Relaxed point defects in Al3In2Cu5O10 (Cmcm)

Each is one defect in a periodic cell, named by the atoms that it adds and removes. Nearby atoms may have rearranged, and its site needn't be the most stable one. Unless it was free, the lattice is the bulk crystal's, which may come from another functional.

One Cu vacancy (Al18Cu29In12O60, charge -1), loosely relaxed in r2SCAN:
119
Lattice="7.5473 7.9164 0 7.5473 -7.9164 0 0 0 -11.4021" pbc="T T T"
Al 7.546 -7.889 -11.373
In 5.974 0.003 -11.397
In 9.119 0.004 -11.397
In 6.002 -5.299 -11.325
In 9.091 -5.298 -11.325
O 7.547 -6.332 -10.402
O 6.035 -3.335 -10.401
O 9.058 -3.335 -10.4
O 4.35 -0.985 -10.408
O 7.547 -1.034 -10.39
O 10.743 -0.985 -10.408
O 1.525 -0.723 -10.401
O 13.568 -0.724 -10.401
O 3.227 1.647 -10.399
O 11.866 1.648 -10.399
O 6.043 1.927 -10.408
O 9.05 1.928 -10.407
O 7.546 4.238 -10.392
O 4.345 4.294 -10.409
O 10.748 4.294 -10.41
Cu 5.994 -3.28 -8.552
Cu 9.099 -3.279 -8.552
Cu 7.546 -1.052 -8.552
Cu 4.357 -0.984 -8.552
Cu 10.736 -0.984 -8.552
Cu 1.552 -0.738 -8.552
Cu 13.541 -0.738 -8.552
Cu 3.264 1.633 -8.552
Cu 11.83 1.634 -8.552
Cu 6.024 1.936 -8.552
Cu 9.069 1.936 -8.552
Cu 7.546 4.227 -8.552
Cu 4.357 4.301 -8.553
Cu 10.738 4.3 -8.553
O 7.547 -6.33 -6.704
O 6.036 -3.335 -6.704
O 9.058 -3.335 -6.704
O 4.351 -0.985 -6.696
O 7.546 -1.034 -6.714
O 10.743 -0.985 -6.697
O 1.525 -0.723 -6.703
O 13.569 -0.724 -6.704
O 3.228 1.647 -6.705
O 11.866 1.647 -6.706
O 6.043 1.927 -6.697
O 9.05 1.927 -6.697
O 7.547 4.238 -6.711
O 4.345 4.294 -6.696
O 10.749 4.294 -6.696
In 6.004 -5.299 -5.78
In 9.09 -5.299 -5.78
Al 7.547 -7.887 -5.731
Al 4.553 -2.648 -5.695
Al 7.547 -2.638 -5.694
Al 10.54 -2.648 -5.695
Al 3.005 0 -5.698
In 5.975 0.003 -5.706
In 9.118 0.003 -5.707
Al 12.089 0 -5.699
Al 4.534 2.641 -5.697
Al 7.547 2.644 -5.699
Al 10.56 2.641 -5.697
In 5.973 5.289 -5.702
In 9.12 5.289 -5.703
O 4.375 -4.314 -4.712
O 10.718 -4.313 -4.711
O 7.547 -4.225 -4.691
O 6.041 -1.913 -4.701
O 9.052 -1.912 -4.701
O 3.212 -1.667 -4.7
O 11.881 -1.667 -4.7
O 1.538 0.706 -4.699
O 13.555 0.706 -4.699
O 4.359 0.981 -4.7
O 7.547 1.049 -4.687
O 10.735 0.981 -4.7
O 6.032 3.364 -4.703
O 9.062 3.364 -4.703
O 7.547 6.333 -4.694
Cu 4.408 -4.328 -2.852
Cu 10.685 -4.328 -2.852
Cu 7.547 -4.219 -2.851
Cu 6.026 -1.922 -2.851
Cu 9.067 -1.921 -2.851
Cu 3.194 -1.67 -2.851
Cu 11.899 -1.669 -2.851
Cu 1.559 0.715 -2.851
Cu 13.534 0.714 -2.851
Cu 4.372 0.978 -2.851
Cu 10.722 0.978 -2.852
Cu 7.547 1.064 -2.851
Cu 6.004 3.36 -2.851
Cu 9.089 3.361 -2.851
Cu 7.547 6.365 -2.852
O 4.375 -4.313 -0.991
O 10.718 -4.313 -0.991
O 7.546 -4.225 -1.01
O 6.042 -1.912 -1
O 9.052 -1.912 -1.001
O 3.212 -1.667 -1.002
O 11.881 -1.667 -1.002
O 1.538 0.706 -1.003
O 13.555 0.706 -1.003
O 4.359 0.981 -1.003
O 7.547 1.049 -1.014
O 10.734 0.981 -1.003
O 6.031 3.364 -0.999
O 9.062 3.364 -0.999
O 7.546 6.332 -1.009
Al 4.553 -2.648 -0.007
Al 7.547 -2.639 -0.007
Al 10.54 -2.648 -0.008
Al 3.006 0 -0.004
Al 12.088 0 -0.004
Al 4.533 2.64 -0.006
Al 7.547 2.645 -0.002
Al 10.56 2.64 -0.006
In 5.974 5.289 0
In 9.119 5.289 0

One Al vacancy (Al17Cu30In12O60, charge -3), loosely relaxed in r2SCAN:
119
Lattice="7.5473 7.9164 0 7.5473 -7.9164 0 0 0 -11.4021" pbc="T T T"
In 6.034 5.336 -11.367
In 9.235 5.434 -11.396
O 7.534 -6.319 -10.354
O 6.104 -3.467 -10.424
O 9.075 -3.372 -10.421
O 7.487 -1.052 -10.406
O 10.678 -0.965 -10.413
O 13.482 -0.68 -10.399
O 11.876 1.639 -10.407
O 9.053 1.91 -10.402
O 6.093 1.966 -10.395
O 10.767 4.222 -10.399
O 7.622 4.266 -10.386
O 4.4 4.415 -10.41
O 4.516 -1.256 -10.307
O 1.146 -0.833 -10.285
O 3.339 1.959 -10.302
Cu 6.043 -3.402 -8.575
Cu 9.082 -3.363 -8.579
Cu 7.509 -1.068 -8.577
Cu 10.706 -0.975 -8.566
Cu 13.534 -0.699 -8.558
Cu 11.901 1.655 -8.565
Cu 9.068 1.931 -8.556
Cu 6.05 1.963 -8.558
Cu 7.6 4.245 -8.561
Cu 4.37 4.333 -8.566
Cu 10.75 4.262 -8.562
Cu 7.517 -6.329 -8.539
Cu 4.426 -1.086 -8.533
Cu 1.391 -0.766 -8.52
Cu 3.238 1.777 -8.531
O 7.536 -6.319 -6.7
O 6.038 -3.365 -6.705
O 9.057 -3.355 -6.709
O 4.352 -0.981 -6.688
O 7.548 -1.042 -6.724
O 10.743 -0.98 -6.704
O 1.514 -0.72 -6.68
O 13.577 -0.716 -6.698
O 3.202 1.659 -6.687
O 11.89 1.655 -6.7
O 6.046 1.928 -6.693
O 9.055 1.921 -6.693
O 7.554 4.233 -6.71
O 4.347 4.299 -6.703
O 10.748 4.287 -6.699
In 5.972 -5.278 -5.694
In 9.122 -5.277 -5.71
Al 4.545 -2.638 -5.707
Al 7.546 -2.641 -5.714
Al 10.548 -2.639 -5.709
Al 0.003 -0.001 -5.704
Al 3.006 0 -5.704
In 5.977 0 -5.704
In 9.114 0 -5.704
Al 12.09 0.001 -5.705
Al 4.546 2.638 -5.702
Al 7.546 2.641 -5.694
Al 10.549 2.639 -5.701
In 5.974 5.277 -5.714
In 9.122 5.277 -5.699
O 4.346 -4.298 -4.706
O 10.748 -4.287 -4.711
O 7.553 -4.233 -4.699
O 6.045 -1.927 -4.716
O 9.055 -1.92 -4.717
O 3.201 -1.659 -4.722
O 11.89 -1.655 -4.711
O 1.514 0.719 -4.728
O 13.577 0.716 -4.711
O 4.352 0.981 -4.721
O 7.548 1.043 -4.685
O 10.743 0.98 -4.706
O 6.038 3.364 -4.704
O 9.058 3.355 -4.699
O 7.537 6.318 -4.708
Cu 6.05 -1.963 -2.852
Cu 9.067 -1.932 -2.855
Cu 3.237 -1.776 -2.878
Cu 13.534 0.697 -2.851
Cu 1.391 0.765 -2.888
Cu 4.425 1.084 -2.876
Cu 7.519 6.328 -2.868
Cu 4.371 -4.335 -2.843
Cu 10.749 -4.263 -2.849
Cu 7.6 -4.246 -2.849
Cu 11.9 -1.655 -2.847
Cu 10.706 0.974 -2.844
Cu 7.508 1.068 -2.832
Cu 6.043 3.401 -2.835
Cu 9.084 3.362 -2.83
O 3.338 -1.961 -1.107
O 1.145 0.832 -1.124
O 4.516 1.254 -1.102
O 7.535 6.317 -1.053
O 4.401 -4.417 -1
O 7.622 -4.267 -1.023
O 10.766 -4.224 -1.011
O 6.093 -1.968 -1.015
O 9.053 -1.912 -1.009
O 11.876 -1.641 -1.003
O 13.481 0.678 -1.009
O 10.678 0.963 -0.997
O 7.487 1.05 -1.003
O 9.075 3.37 -0.987
O 6.104 3.465 -0.985
In 9.234 -5.435 -0.013
In 6.036 -5.338 -0.042
Al 4.59 -2.713 -0.005
Al 7.563 -2.676 -0.007
Al 10.546 -2.634 -0.008
In 5.733 -0.002 -0.003
In 9.019 -0.002 -0.004
Al 12.026 -0.001 -0.004
Al 15.071 -0.001 -0.003
Al 10.547 2.632 0.001
Al 4.59 2.712 -0.002
Al 7.563 2.674 0

One In vacancy (Al18Cu30In11O60, charge -3), loosely relaxed in r2SCAN:
119
Lattice="7.5473 7.9164 0 7.5473 -7.9164 0 0 0 -11.4021" pbc="T T T"
Al 4.632 -2.522 -11.393
Al 7.498 2.596 -11.399
In 5.971 5.263 -11.391
In 9.163 5.301 -11.389
O 7.54 -6.323 -10.39
O 6.04 -3.401 -10.381
O 9.071 -3.405 -10.414
O 4.279 -1.046 -10.361
O 10.696 -0.965 -10.424
O 1.495 -0.708 -10.407
O 13.563 -0.716 -10.409
O 11.894 1.645 -10.405
O 3.219 1.651 -10.382
O 9.059 1.938 -10.395
O 6.061 2.059 -10.367
O 4.332 4.327 -10.404
O 7.58 4.278 -10.397
O 10.764 4.27 -10.401
O 7.585 -1.143 -10.332
Cu 7.547 -6.341 -8.559
Cu 9.073 -3.361 -8.57
Cu 7.55 -1.079 -8.553
Cu 4.372 -0.988 -8.563
Cu 10.698 -0.974 -8.577
Cu 1.542 -0.712 -8.566
Cu 13.552 -0.711 -8.563
Cu 11.901 1.657 -8.56
Cu 6.03 1.945 -8.569
Cu 9.077 1.938 -8.557
Cu 7.554 4.222 -8.568
Cu 4.357 4.304 -8.567
Cu 10.75 4.295 -8.562
Cu 6.026 -3.363 -8.545
Cu 3.207 1.652 -8.548
O 7.548 -6.321 -6.711
O 6.04 -3.362 -6.685
O 9.058 -3.362 -6.701
O 4.354 -0.982 -6.697
O 7.551 -1.047 -6.704
O 10.749 -0.981 -6.708
O 1.512 -0.716 -6.7
O 13.585 -0.716 -6.701
O 3.201 1.657 -6.692
O 11.896 1.654 -6.696
O 6.04 1.919 -6.701
O 9.066 1.924 -6.695
O 7.552 4.236 -6.718
O 4.347 4.297 -6.704
O 10.754 4.293 -6.698
In 5.977 -5.278 -5.695
In 9.123 -5.277 -5.697
Al 4.551 -2.636 -5.7
Al 7.549 -2.639 -5.698
Al 10.55 -2.642 -5.71
Al 0.006 -0.001 -5.703
Al 3.012 0 -5.703
In 5.981 -0.001 -5.703
In 9.119 0 -5.703
Al 12.09 -0.001 -5.703
Al 4.551 2.635 -5.705
Al 7.549 2.638 -5.707
Al 10.551 2.64 -5.696
In 5.978 5.276 -5.711
In 9.123 5.276 -5.709
O 4.347 -4.299 -4.702
O 10.754 -4.295 -4.708
O 7.551 -4.237 -4.687
O 6.04 -1.921 -4.704
O 9.066 -1.925 -4.71
O 3.201 -1.658 -4.714
O 11.897 -1.656 -4.711
O 1.512 0.716 -4.706
O 13.585 0.714 -4.706
O 4.354 0.981 -4.708
O 7.551 1.046 -4.702
O 10.75 0.98 -4.698
O 6.04 3.361 -4.721
O 9.059 3.361 -4.706
O 7.548 6.32 -4.695
Cu 3.207 -1.654 -2.857
Cu 7.55 1.077 -2.853
Cu 6.027 3.36 -2.862
Cu 4.357 -4.307 -2.84
Cu 10.75 -4.297 -2.844
Cu 7.554 -4.224 -2.838
Cu 6.03 -1.947 -2.836
Cu 9.077 -1.94 -2.849
Cu 11.901 -1.659 -2.848
Cu 1.542 0.71 -2.84
Cu 13.552 0.708 -2.844
Cu 4.373 0.985 -2.841
Cu 10.698 0.973 -2.828
Cu 9.073 3.358 -2.837
Cu 7.547 6.338 -2.847
O 7.586 1.138 -1.073
O 4.332 -4.331 -1.002
O 7.58 -4.281 -1.009
O 10.764 -4.273 -1.004
O 6.061 -2.062 -1.038
O 9.059 -1.941 -1.01
O 3.219 -1.655 -1.023
O 11.894 -1.648 -1.002
O 1.494 0.705 -1
O 13.563 0.712 -0.998
O 4.28 1.041 -1.044
O 10.696 0.961 -0.982
O 6.04 3.397 -1.025
O 9.071 3.401 -0.993
O 7.54 6.32 -1.017
In 5.972 -5.266 -0.015
In 9.163 -5.305 -0.016
Al 7.498 -2.601 -0.007
Al 10.53 -2.64 -0.001
Al 0.011 -0.002 -0.002
Al 3.188 -0.002 -0.002
In 8.915 -0.002 -0.002
Al 12.032 -0.002 -0.002
Al 4.632 2.518 -0.012
Al 10.53 2.637 -0.003

One In vacancy (Al18Cu30In11O60, charge -2, atomic moments summing to 1.1 μB), loosely relaxed in r2SCAN:
119
Lattice="7.5473 7.9164 0 7.5473 -7.9164 0 0 0 -11.4021" pbc="T T T"
Al 4.63 -2.525 -11.388
Al 7.5 2.601 -11.399
In 5.973 5.266 -11.393
In 9.161 5.304 -11.389
O 7.542 -6.322 -10.388
O 6.04 -3.4 -10.381
O 9.072 -3.404 -10.412
O 4.282 -1.045 -10.358
O 10.696 -0.965 -10.422
O 1.497 -0.706 -10.405
O 13.564 -0.715 -10.408
O 11.893 1.645 -10.405
O 3.222 1.653 -10.383
O 9.056 1.939 -10.395
O 6.06 2.056 -10.368
O 4.332 4.325 -10.402
O 7.579 4.276 -10.396
O 10.763 4.271 -10.401
O 7.583 -1.143 -10.331
Cu 7.546 -6.341 -8.559
Cu 9.075 -3.351 -8.57
Cu 7.555 -1.094 -8.554
Cu 4.368 -0.993 -8.563
Cu 10.7 -0.971 -8.576
Cu 1.542 -0.707 -8.566
Cu 13.554 -0.711 -8.563
Cu 3.214 1.647 -8.551
Cu 11.902 1.655 -8.559
Cu 9.075 1.937 -8.557
Cu 6.024 1.969 -8.574
Cu 7.556 4.222 -8.568
Cu 4.352 4.301 -8.567
Cu 10.749 4.292 -8.562
Cu 6.023 -3.368 -8.545
O 7.549 -6.321 -6.713
O 6.04 -3.362 -6.686
O 9.058 -3.361 -6.703
O 4.355 -0.982 -6.698
O 7.549 -1.047 -6.706
O 10.748 -0.982 -6.709
O 1.514 -0.717 -6.701
O 13.585 -0.717 -6.702
O 3.203 1.657 -6.695
O 11.895 1.655 -6.697
O 6.04 1.919 -6.707
O 9.063 1.923 -6.697
O 7.552 4.235 -6.72
O 4.347 4.296 -6.706
O 10.753 4.292 -6.698
In 5.978 -5.28 -5.697
In 9.121 -5.279 -5.697
Al 4.55 -2.637 -5.701
Al 7.548 -2.64 -5.698
Al 10.55 -2.64 -5.708
Al 0.006 -0.001 -5.703
Al 3.011 -0.001 -5.703
In 5.981 0 -5.702
In 9.12 0 -5.702
Al 12.09 -0.001 -5.703
Al 4.55 2.635 -5.705
Al 7.549 2.638 -5.707
Al 10.551 2.638 -5.697
In 5.979 5.278 -5.71
In 9.121 5.278 -5.709
O 4.347 -4.298 -4.7
O 10.753 -4.294 -4.708
O 7.552 -4.238 -4.686
O 6.04 -1.921 -4.698
O 9.063 -1.925 -4.709
O 3.203 -1.658 -4.711
O 11.896 -1.656 -4.71
O 1.514 0.716 -4.705
O 13.586 0.715 -4.705
O 4.355 0.981 -4.707
O 7.549 1.046 -4.699
O 10.748 0.98 -4.696
O 6.04 3.36 -4.721
O 9.058 3.359 -4.703
O 7.549 6.319 -4.693
Cu 3.213 -1.649 -2.855
Cu 7.556 1.092 -2.851
Cu 6.024 3.365 -2.862
Cu 4.351 -4.303 -2.839
Cu 10.75 -4.294 -2.844
Cu 7.557 -4.224 -2.839
Cu 6.025 -1.971 -2.831
Cu 9.076 -1.939 -2.849
Cu 11.902 -1.657 -2.848
Cu 1.542 0.705 -2.841
Cu 13.554 0.708 -2.844
Cu 4.368 0.991 -2.842
Cu 10.7 0.969 -2.829
Cu 9.075 3.348 -2.836
Cu 7.545 6.339 -2.847
O 7.583 1.139 -1.074
O 4.332 -4.328 -1.003
O 7.58 -4.279 -1.011
O 10.763 -4.273 -1.005
O 6.06 -2.06 -1.037
O 9.056 -1.943 -1.012
O 3.222 -1.656 -1.023
O 11.893 -1.649 -1.003
O 1.497 0.704 -1.001
O 13.564 0.712 -0.999
O 4.282 1.041 -1.046
O 10.695 0.962 -0.983
O 6.04 3.397 -1.025
O 9.072 3.4 -0.994
O 7.542 6.319 -1.018
In 5.973 -5.269 -0.014
In 9.161 -5.307 -0.017
Al 7.5 -2.604 -0.007
Al 10.531 -2.637 -0.002
Al 0.012 -0.001 -0.002
Al 3.189 -0.002 -0.001
In 8.917 -0.004 -0.002
Al 12.034 -0.002 -0.002
Al 4.63 2.522 -0.017
Al 10.532 2.635 -0.002

One interstitial O atom (Al18Cu30In12O61, charge -2), loosely relaxed in r2SCAN:
121
Lattice="7.5473 7.9164 0 7.5473 -7.9164 0 0 0 -11.4021" pbc="T T T"
In 5.97 0.01 -11.385
In 9.116 0.01 -11.399
In 5.966 5.29 -11.39
In 5.974 -5.26 -10.915
O 7.682 -6.385 -10.437
O 9.039 -3.373 -10.439
O 6.025 -3.193 -10.45
O 4.325 -0.957 -10.432
O 7.565 -1.019 -10.414
O 10.735 -1.007 -10.434
O 1.518 -0.748 -10.437
O 13.578 -0.703 -10.429
O 11.769 1.578 -10.449
O 3.177 1.681 -10.438
O 6.024 1.94 -10.417
O 9.028 1.937 -10.435
O 7.543 4.24 -10.404
O 4.336 4.297 -10.418
O 10.757 4.285 -10.435
Cu 7.739 -6.37 -8.57
O 5.976 -5.243 -8.562
Cu 9.051 -3.39 -8.57
Cu 5.988 -3.177 -8.572
Cu 7.522 -1.078 -8.566
Cu 4.37 -1.007 -8.569
Cu 10.723 -0.935 -8.569
Cu 1.52 -0.687 -8.569
Cu 13.565 -0.681 -8.568
Cu 11.76 1.563 -8.57
Cu 3.057 1.69 -8.568
Cu 9.105 1.92 -8.568
Cu 6 1.951 -8.566
Cu 7.567 4.211 -8.564
Cu 4.322 4.298 -8.567
Cu 10.733 4.299 -8.571
O 7.678 -6.387 -6.701
O 9.032 -3.37 -6.7
O 6.017 -3.185 -6.691
O 4.319 -0.955 -6.703
O 7.557 -1.013 -6.717
O 10.727 -1.005 -6.702
O 1.514 -0.747 -6.698
O 13.572 -0.702 -6.705
O 11.759 1.578 -6.687
O 3.171 1.682 -6.696
O 6.018 1.942 -6.714
O 9.021 1.94 -6.699
O 7.535 4.244 -6.724
O 4.33 4.3 -6.714
O 10.75 4.288 -6.704
In 5.971 -5.256 -6.229
Al 4.549 -2.642 -5.671
Al 7.518 -2.627 -5.69
Al 10.524 -2.633 -5.729
Al 2.992 0.007 -5.728
In 5.961 0.012 -5.743
In 9.11 0.014 -5.729
Al 12.084 0.021 -5.674
Al 15.082 0.011 -5.68
Al 4.521 2.645 -5.724
Al 7.536 2.648 -5.712
Al 10.559 2.636 -5.678
In 5.958 5.293 -5.736
In 9.121 5.279 -5.725
In 9.083 -5.272 -5.608
O 4.403 -4.336 -4.75
O 7.442 -4.254 -4.737
O 10.746 -4.276 -4.709
O 6.033 -1.858 -4.684
O 9.038 -1.928 -4.713
O 3.201 -1.67 -4.706
O 11.886 -1.653 -4.711
O 1.534 0.681 -4.689
O 13.575 0.778 -4.745
O 4.343 0.998 -4.717
O 10.698 0.963 -4.681
O 7.523 1.057 -4.701
O 6.024 3.375 -4.721
O 9.052 3.371 -4.71
O 7.529 6.317 -4.696
Cu 4.512 -4.4 -2.87
Cu 7.32 -4.29 -2.871
Cu 10.771 -4.262 -2.866
Cu 9.054 -1.937 -2.866
Cu 6.026 -1.843 -2.863
Cu 3.189 -1.673 -2.865
Cu 11.914 -1.665 -2.866
Cu 1.566 0.651 -2.864
Cu 13.559 0.883 -2.869
Cu 4.378 0.983 -2.865
Cu 10.679 0.956 -2.863
Cu 7.515 1.064 -2.864
Cu 6.009 3.373 -2.865
Cu 9.074 3.369 -2.865
Cu 7.51 6.333 -2.862
O 4.408 -4.337 -0.988
O 7.45 -4.256 -1.002
O 10.755 -4.278 -1.023
O 6.039 -1.859 -1.042
O 9.047 -1.929 -1.02
O 3.207 -1.671 -1.023
O 11.896 -1.655 -1.019
O 1.539 0.679 -1.039
O 13.582 0.777 -0.99
O 4.352 0.995 -1.012
O 10.703 0.96 -1.048
O 7.53 1.054 -1.026
O 6.031 3.373 -1.008
O 9.057 3.368 -1.02
O 7.535 6.312 -1.029
In 9.092 -5.273 -0.125
Al 4.556 -2.645 -0.063
Al 12.091 0.019 -0.057
Al 10.566 2.633 -0.055
Al 7.541 -7.909 -0.049
Al 7.528 -2.629 -0.045
Al 10.533 -2.636 -0.002
Al 2.999 0.007 -0.002
Al 4.529 2.642 -0.006
Al 7.542 2.646 -0.015
In 9.127 5.277 -0.002

One interstitial O atom (Al18Cu30In12O61, charge -1, atomic moments summing to 1 μB), loosely relaxed in r2SCAN:
121
Lattice="7.5473 7.9164 0 7.5473 -7.9164 0 0 0 -11.4021" pbc="T T T"
In 5.968 0.012 -11.397
In 5.964 5.286 -11.4
In 5.972 -5.26 -11.033
O 7.651 -6.377 -10.431
O 9.038 -3.372 -10.433
O 6.024 -3.209 -10.437
O 4.329 -0.962 -10.421
O 7.557 -1.023 -10.401
O 10.731 -1.002 -10.428
O 1.514 -0.742 -10.43
O 13.575 -0.709 -10.426
O 11.792 1.587 -10.442
O 3.174 1.676 -10.43
O 6.023 1.935 -10.414
O 9.035 1.933 -10.425
O 7.542 4.239 -10.402
O 4.336 4.297 -10.416
O 10.753 4.289 -10.428
Cu 7.656 -6.37 -8.57
O 5.971 -5.152 -8.565
Cu 9.077 -3.383 -8.57
Cu 5.998 -3.217 -8.57
Cu 7.558 -1.059 -8.564
Cu 4.34 -0.985 -8.569
Cu 10.729 -0.953 -8.569
Cu 1.509 -0.693 -8.57
Cu 13.561 -0.714 -8.568
Cu 11.819 1.591 -8.569
Cu 3.087 1.695 -8.568
Cu 6.003 1.949 -8.566
Cu 9.09 1.928 -8.567
Cu 7.558 4.22 -8.564
Cu 4.337 4.302 -8.566
Cu 10.698 4.312 -8.57
O 7.649 -6.379 -6.708
O 9.035 -3.37 -6.705
O 6.022 -3.205 -6.701
O 4.327 -0.961 -6.714
O 7.555 -1.02 -6.727
O 10.728 -1.001 -6.708
O 1.513 -0.742 -6.706
O 13.573 -0.71 -6.708
O 11.789 1.587 -6.695
O 3.172 1.677 -6.705
O 6.022 1.935 -6.716
O 9.031 1.933 -6.707
O 7.538 4.241 -6.726
O 4.334 4.299 -6.715
O 10.75 4.29 -6.71
In 5.971 -5.258 -6.107
Al 4.545 -2.639 -5.675
Al 7.529 -2.627 -5.69
Al 10.53 -2.635 -5.728
Al 2.992 0.006 -5.728
In 5.964 0.012 -5.731
In 9.115 0.009 -5.719
Al 12.085 0.014 -5.679
Al 15.083 0.006 -5.686
Al 4.525 2.644 -5.724
Al 7.539 2.646 -5.713
Al 10.558 2.635 -5.684
In 5.962 5.287 -5.725
In 9.118 5.279 -5.72
In 9.089 -5.274 -5.621
O 4.398 -4.328 -4.747
O 7.456 -4.251 -4.732
O 10.746 -4.279 -4.713
O 6.035 -1.871 -4.694
O 9.04 -1.928 -4.714
O 3.203 -1.665 -4.712
O 11.886 -1.653 -4.713
O 1.527 0.686 -4.697
O 13.576 0.771 -4.743
O 4.339 0.994 -4.722
O 10.71 0.969 -4.687
O 7.532 1.053 -4.702
O 6.027 3.367 -4.721
O 9.056 3.365 -4.714
O 7.532 6.317 -4.697
Cu 4.502 -4.39 -2.87
Cu 7.336 -4.282 -2.87
Cu 10.768 -4.266 -2.868
Cu 6.025 -1.86 -2.864
Cu 9.055 -1.937 -2.865
Cu 3.189 -1.664 -2.867
Cu 11.909 -1.665 -2.866
Cu 1.554 0.659 -2.866
Cu 13.559 0.865 -2.87
Cu 4.367 0.984 -2.866
Cu 10.691 0.964 -2.863
Cu 7.523 1.064 -2.863
Cu 6.01 3.366 -2.865
Cu 9.075 3.362 -2.866
Cu 7.513 6.335 -2.863
O 4.399 -4.329 -0.99
O 7.459 -4.251 -1.005
O 10.75 -4.28 -1.021
O 6.038 -1.869 -1.034
O 9.044 -1.927 -1.015
O 3.205 -1.665 -1.02
O 11.89 -1.654 -1.017
O 1.529 0.685 -1.035
O 13.579 0.77 -0.994
O 4.343 0.993 -1.01
O 10.71 0.966 -1.04
O 7.533 1.051 -1.025
O 6.031 3.367 -1.007
O 9.057 3.364 -1.016
O 7.533 6.314 -1.029
In 9.093 -5.275 -0.113
Al 4.547 -2.639 -0.059
Al 12.088 0.013 -0.053
Al 7.532 -2.628 -0.042
Al 10.534 -2.637 -0.004
Al 2.994 0.006 -0.004
In 9.115 0.01 -0.006
Al 15.084 0.005 -0.047
Al 4.528 2.643 -0.007
Al 7.541 2.644 -0.014
Al 10.56 2.634 -0.048
In 9.12 5.279 -0.009

One interstitial Cu atom (Al18Cu31In12O60, charge +1), loosely relaxed in r2SCAN:
121
Lattice="7.5473 7.9164 0 7.5473 -7.9164 0 0 0 -11.4021" pbc="T T T"
In 9.136 -5.284 -11.4
In 5.98 0.002 -11.399
O 7.505 -6.307 -10.466
O 6.054 -3.363 -10.411
O 9.058 -3.364 -10.406
O 4.349 -0.987 -10.401
O 7.563 -1.035 -10.377
O 10.75 -0.99 -10.397
O 1.509 -0.715 -10.419
O 13.593 -0.726 -10.421
O 3.203 1.646 -10.406
O 11.919 1.648 -10.412
O 6.042 1.918 -10.401
O 9.067 1.914 -10.397
O 7.556 4.23 -10.391
O 4.351 4.29 -10.406
O 10.772 4.284 -10.409
Cu 5.572 -5.021 -9.184
Cu 7.553 -6.354 -8.617
Cu 9.073 -3.342 -8.555
Cu 4.342 -0.942 -8.551
Cu 1.526 -0.711 -8.57
Cu 13.556 -0.737 -8.571
Cu 3.186 1.661 -8.558
Cu 7.526 4.221 -8.556
Cu 4.362 4.295 -8.556
Cu 10.792 4.272 -8.557
Cu 6.102 -2.943 -8.525
Cu 7.632 -0.956 -8.543
Cu 10.689 -1.036 -8.546
Cu 11.603 1.353 -8.529
Cu 6.017 1.927 -8.55
Cu 9.026 1.905 -8.544
O 7.546 -6.318 -6.778
O 6.033 -3.28 -6.695
O 9.042 -3.34 -6.708
O 4.333 -0.962 -6.703
O 7.552 -1.007 -6.709
O 10.72 -0.985 -6.696
O 1.5 -0.711 -6.722
O 13.564 -0.72 -6.722
O 11.833 1.623 -6.699
O 3.186 1.669 -6.711
O 6.023 1.93 -6.7
O 9.034 1.924 -6.694
O 7.534 4.24 -6.723
O 4.332 4.303 -6.706
O 10.746 4.298 -6.71
In 5.957 -5.263 -5.808
In 9.101 -5.267 -5.718
Al 4.534 -2.616 -5.691
Al 7.54 -2.616 -5.69
Al 10.537 -2.637 -5.702
Al 2.986 0.014 -5.709
In 5.962 0.019 -5.693
In 9.111 0.014 -5.661
Al 12.076 -0.003 -5.694
Al 15.079 0.006 -5.732
Al 4.528 2.649 -5.704
Al 7.529 2.65 -5.698
Al 10.531 2.645 -5.694
In 5.963 5.282 -5.707
In 9.108 5.286 -5.723
O 13.579 0.743 -4.756
O 4.355 -4.294 -4.734
O 10.728 -4.288 -4.71
O 7.514 -4.238 -4.731
O 6.031 -1.893 -4.687
O 9.045 -1.922 -4.697
O 3.184 -1.649 -4.711
O 11.883 -1.648 -4.704
O 1.485 0.73 -4.73
O 4.323 0.995 -4.706
O 10.736 0.99 -4.681
O 7.53 1.061 -4.676
O 6.021 3.367 -4.707
O 9.049 3.372 -4.708
O 7.536 6.331 -4.71
Cu 4.346 -4.281 -2.889
Cu 10.723 -4.303 -2.858
Cu 7.576 -4.194 -2.902
Cu 3.175 -1.656 -2.859
Cu 11.9 -1.666 -2.854
Cu 1.518 0.719 -2.875
Cu 13.563 0.672 -2.912
Cu 4.356 0.982 -2.856
Cu 6.009 3.353 -2.855
Cu 9.073 3.36 -2.854
Cu 7.558 6.324 -2.873
Cu 6.021 -1.904 -2.837
Cu 9.08 -1.921 -2.847
Cu 10.733 0.982 -2.836
Cu 7.534 1.067 -2.843
O 7.605 -4.201 -1.061
O 13.581 0.64 -1.057
O 4.333 -4.281 -1.029
O 10.753 -4.302 -1.003
O 6.05 -1.926 -0.982
O 9.07 -1.916 -0.994
O 3.205 -1.66 -1.002
O 11.892 -1.671 -1
O 1.508 0.714 -1.016
O 4.351 0.976 -1.002
O 7.554 1.039 -1.007
O 10.77 0.987 -0.985
O 6.041 3.345 -1
O 9.065 3.347 -0.996
O 7.561 6.297 -1.032
In 6.006 -5.315 -0.355
Al 10.558 -2.651 -0.007
Al 4.547 -2.63 -0.009
Al 7.572 -2.631 -0.003
Al 3.007 -0.002 -0.018
In 9.13 -0.001 -0.016
Al 12.098 -0.032 -0.006
Al 4.55 2.633 -0.005
Al 7.549 2.635 -0.001
Al 10.545 2.638 -0.003
In 5.983 5.264 -0.015
In 9.126 5.269 -0.002
Al 7.557 7.889 -0.026
